Relaxed structures from a DFT study of the aqueous cleavage of the Si-Si bond of Si(SiH3)(OH)2-SiH3 (a cluster model of silicon) by NH2O⁻; 3 further explicit waters

They can include metastable forms and fragments. Learned potentials proposed many of the starting structures.

The reactants' complex (16 H, 1 N, 6 O and 3 Si atoms, charge -1, singlet), relaxed in B3LYP-D4 in a continuum of water:
26
pbc="F F F"
O 0.75 0.201 0.311
Si -0.658 -0.478 0.704
O -1.037 -1.78 -0.274
Si -0.648 -1.355 2.9
Si -2.408 1.11 0.502
O 0.555 2.096 -1.475
N -0.058 1.504 -2.621
O 0.097 -1.283 -2.719
O 2.448 -1.229 -1.158
O 2.54 0.66 2.224
H 0.653 1.349 -0.803
H 1.842 -0.716 -0.545
H 0.467 -2.323 3.111
H -0.488 -0.268 3.908
H -1.918 -2.066 3.227
H -3.705 0.579 1.015
H -2.123 2.357 1.269
H -2.642 1.514 -0.916
H 0.441 1.889 -3.428
H -1.009 1.885 -2.672
H -0.733 -1.669 -1.213
H 0.006 -0.287 -2.715
H 2.673 -2.036 -0.672
H 0.988 -1.421 -2.329
H 1.851 0.511 1.514
H 2.115 1.258 2.855

The products' complex (16 H, 1 N, 6 O and 3 Si atoms, charge -1, singlet), relaxed in B3LYP-D4 in a continuum of water:
26
pbc="F F F"
O 1.292 0.499 0.924
Si 1.021 -0.645 -0.147
O 1.396 -2.173 0.409
Si 2.156 -0.406 -2.187
Si -1.61 1.413 -2.649
O -0.609 -0.672 -0.625
N -1.566 -0.802 0.447
O 1.165 -0.132 3.48
O -0.656 2.251 1.374
O -0.417 -2.26 2.587
H -0.712 2.131 -1.716
H 0.905 -2.424 1.224
H 1.671 -1.344 -3.237
H 3.611 -0.668 -1.997
H 2.023 0.976 -2.72
H -2.151 2.4 -3.623
H -0.865 0.381 -3.406
H -2.753 0.814 -1.921
H -1.836 0.157 0.691
H -2.384 -1.222 -0.001
H 0.682 0.588 3.912
H 1.239 0.144 2.512
H -0.821 2.707 0.536
H 0.084 1.606 1.168
H 0.075 -1.552 3.062
H -0.94 -1.764 1.902

An intermediate (16 H, 1 N, 6 O and 3 Si atoms, charge -1, singlet), relaxed in B3LYP-D4 in a continuum of water:
26
pbc="F F F"
O -2.075 0.087 0.701
Si -0.371 0.336 0.238
O -0.795 0.77 -1.358
Si 0 2.154 1.698
Si 0.167 -1.863 0.929
O 1.449 0.34 -0.279
N 1.798 1.253 -1.327
O -1.72 -1.276 -2.915
O 3.437 0.409 1.515
O -3.237 -2.026 -0.635
H -2.65 0.839 0.492
H 0.029 1.109 -1.788
H 0.422 1.673 3.049
H 1.075 3.088 1.246
H -1.215 2.994 1.934
H -0.852 -2.524 1.797
H 1.454 -1.935 1.682
H 0.342 -2.754 -0.258
H 2.214 2.08 -0.883
H 2.554 0.802 -1.85
H -1.357 -0.526 -2.379
H -0.97 -1.877 -3.037
H 2.674 0.351 0.875
H 3.28 -0.315 2.138
H -2.784 -1.9 -1.495
H -2.87 -1.287 -0.09

An intermediate (16 H, 1 N, 6 O and 3 Si atoms, charge -1, singlet), relaxed in B3LYP-D4 in a continuum of water:
26
pbc="F F F"
O 0.656 1.218 1.048
Si 1.825 0.489 0.175
O 1.372 -0.973 -0.399
Si 3.768 0.305 1.462
Si -3.237 -1.616 1.767
O 2.331 1.458 -1.101
N 1.376 1.71 -2.152
O -1.265 0.68 -2.255
O -1.905 1.257 0.368
O -1.148 -1.755 -0.873
H -0.315 1.216 0.794
H 0.425 -1.248 -0.529
H 4.853 -0.352 0.686
H 4.246 1.644 1.896
H 3.499 -0.512 2.675
H -2.636 -2.509 2.847
H -4.448 -2.482 1.439
H -3.943 -0.635 2.697
H 1.861 1.43 -3.01
H 1.306 2.732 -2.196
H -0.326 0.999 -2.207
H -1.224 -0.256 -1.966
H -1.794 1.133 -0.608
H -2.269 0.392 0.68
H -1.232 -2.683 -1.143
H -1.775 -1.642 -0.095

A reactant or product on its own (7 H, 1 N, 3 O and 2 Si atoms, singlet), relaxed in B3LYP-D4 in a continuum of water:
13
pbc="F F F"
N 1.072 -0.634 -1.619
O 0.111 -1.311 -0.773
Si -0.171 -0.435 0.623
O 1.086 -0.516 1.677
O -1.432 -1.219 1.335
Si -0.505 1.822 0.114
H 1.863 -1.283 -1.68
H 0.636 -0.635 -2.545
H 1.35 -1.377 2.042
H -2.246 -1.36 0.826
H -1.322 2.473 1.172
H -1.232 1.932 -1.178
H 0.788 2.543 0.007
